Relaxed structures from a DFT study of a free-standing (111) film of 5 cation layers cut from polar orthorhombic (Pca21) ZrO2; polar axis c, bare

They can include metastable forms, forms that only their symmetry keeps from distorting, and reference structures, such as a clean host or a free molecule. Many lattices were held, and may come from another functional. Learned potentials proposed many of the starting structures, and made any amorphous part.

A film (40 O and 20 Zr atoms), relaxed in r2SCAN+rVV10:
60
Lattice="7.1749 0 0 3.5716 6.3778 0 0 0 28" pbc="T T F"
O 1.035 0.026 7
O 8.71 5.815 7.111
O 3.534 2.452 7.198
O 6.936 2.577 7.618
Zr 3.46 5.021 7.922
Zr 5.138 1.414 7.99
Zr 1.77 1.639 7.961
Zr 7.256 4.629 8.201
O 3.352 0.281 8.717
O 9.037 3.749 8.749
O 5.2 4.4 8.767
O 6.522 0.143 9.162
O 4.717 2.043 9.909
O 1.552 1.503 10.007
O 7.227 4.602 10.297
Zr 3.478 0.486 10.856
Zr 5.361 3.727 10.924
O 3.395 4.515 10.913
Zr 8.866 3.402 11.024
Zr 7.182 0.299 11.143
O 6.957 2.326 11.658
O 5.437 5.816 11.674
O 5.19 0.084 11.788
O 2.947 2.081 12.08
O 8.305 4.067 12.909
O 5.142 3.542 12.983
O 7.22 0.24 13.306
Zr 7.042 2.516 13.843
O 3.388 0.142 13.911
Zr 8.947 5.746 13.935
Zr 5.249 5.429 14.014
Zr 3.582 2.304 14.084
O 5.419 1.464 14.635
O 3.349 4.324 14.634
O 1.596 2.079 14.741
O 6.52 4.105 15.079
O 4.686 6.049 15.902
O 8.743 5.554 15.987
O 3.621 2.284 16.267
Zr 3.434 4.506 16.804
Zr 1.777 1.37 16.871
O 6.957 2.156 16.858
Zr 5.231 1.093 17.025
Zr 7.166 4.35 17.098
O 8.994 3.462 17.639
O 6.912 6.362 17.591
O 5.17 4.074 17.757
O 10.086 6.101 18.065
O 1.494 1.176 18.885
O 4.695 1.712 18.889
O 7.199 4.333 19.261
Zr 5.346 3.495 19.809
Zr 3.411 0.205 19.911
Zr 8.786 2.941 19.906
O 3.316 4.136 19.864
Zr 10.569 6.348 20.033
O 6.869 2.137 20.572
O 5.268 5.502 20.588
O 8.736 6.079 20.752
O 2.803 1.756 21

A film (40 O and 20 Zr atoms), relaxed in r2SCAN+rVV10:
60
Lattice="7.1749 0 0 3.5716 6.3778 0 0 0 28.1" pbc="T T F"
O 8.81 5.242 6.997
O 4.72 6.27 7.186
O 3.511 2.539 7.287
O 7.088 2.52 7.654
Zr 3.37 4.967 7.95
Zr 1.817 1.566 8.031
Zr 5.165 1.862 8.28
Zr 7.359 4.57 8.258
O 3.542 0.293 8.716
O 5.263 4.031 8.726
O 9.065 3.676 9.001
O 6.394 0.169 9.179
O 1.569 1.371 10.067
O 4.619 2.084 10.18
O 7.209 4.633 10.39
Zr 3.483 0.421 10.906
O 3.411 4.528 10.991
Zr 8.877 3.333 11.126
Zr 5.393 3.773 11.085
Zr 7.144 0.261 11.197
O 6.967 2.316 11.705
O 5.433 5.807 11.797
O 5.177 0.086 11.899
O 2.882 2.033 12.201
O 8.281 4.061 12.996
O 5.14 3.51 13.09
O 7.212 0.23 13.382
Zr 7.043 2.491 13.93
O 3.379 0.12 14.048
Zr 8.943 5.728 14.029
Zr 5.237 5.418 14.125
Zr 3.57 2.272 14.183
O 5.419 1.443 14.735
O 3.341 4.304 14.72
O 1.58 2.068 14.852
O 6.503 4.073 15.179
O 4.662 6.036 15.999
O 8.736 5.527 16.086
O 3.613 2.264 16.364
Zr 3.421 4.481 16.9
Zr 1.77 1.35 16.978
O 6.945 2.134 16.975
Zr 5.222 1.067 17.123
Zr 7.155 4.323 17.195
O 8.987 3.438 17.741
O 6.899 6.339 17.685
O 5.156 4.059 17.857
O 10.072 6.073 18.168
O 1.483 1.152 18.989
O 4.679 1.69 18.986
O 7.189 4.31 19.358
Zr 5.336 3.472 19.907
Zr 3.4 0.182 20.012
Zr 8.775 2.918 20.011
O 3.304 4.113 19.975
Zr 10.557 6.323 20.134
O 6.857 2.115 20.675
O 5.258 5.478 20.686
O 8.724 6.057 20.854
O 2.791 1.73 21.103

A film (40 O and 20 Zr atoms), relaxed in r2SCAN+rVV10:
60
Lattice="7.1749 0 0 3.5716 6.3778 0 0 0 28.1" pbc="T T F"
O 4.57 6.138 6.988
O 3.816 2.75 7.235
O 8.697 5.716 7.321
O 6.821 2.543 7.669
Zr 3.468 4.697 7.919
Zr 5.015 1.386 8.066
Zr 1.249 1.299 8.23
Zr 7.228 4.583 8.314
O 3.244 0.298 8.759
O 8.961 3.553 8.831
O 5.192 4.439 8.988
O 6.795 0.254 9.127
O 4.721 1.983 9.996
O 1.546 1.433 10.26
O 7.247 4.614 10.403
Zr 3.447 0.466 10.948
Zr 5.347 3.706 11.036
O 3.35 4.513 10.963
Zr 8.85 3.368 11.136
Zr 7.161 0.255 11.258
O 6.914 2.322 11.757
O 5.425 5.767 11.81
O 5.176 0.064 11.874
O 2.993 2.088 12.184
O 8.299 4.048 13.016
O 5.12 3.537 13.109
O 7.202 0.231 13.409
Zr 7.023 2.51 13.949
O 3.376 0.134 14.018
Zr 8.925 5.736 14.045
Zr 5.235 5.419 14.126
Zr 3.571 2.299 14.196
O 5.406 1.454 14.746
O 3.33 4.32 14.748
O 1.579 2.066 14.843
O 6.513 4.099 15.188
O 4.672 6.043 16.015
O 8.727 5.549 16.098
O 3.605 2.278 16.38
Zr 3.418 4.501 16.916
Zr 1.761 1.365 16.982
O 6.942 2.151 16.969
Zr 5.216 1.088 17.137
Zr 7.151 4.345 17.211
O 6.897 6.358 17.703
O 8.978 3.458 17.75
O 5.155 4.068 17.868
O 10.07 6.096 18.176
O 1.478 1.173 18.996
O 4.682 1.706 19.002
O 7.183 4.328 19.373
Zr 5.331 3.491 19.92
Zr 3.396 0.201 20.023
Zr 8.771 2.937 20.02
O 3.301 4.132 19.976
Zr 10.552 6.344 20.144
O 6.854 2.133 20.687
O 5.252 5.498 20.698
O 8.721 6.073 20.865
O 2.789 1.752 21.112
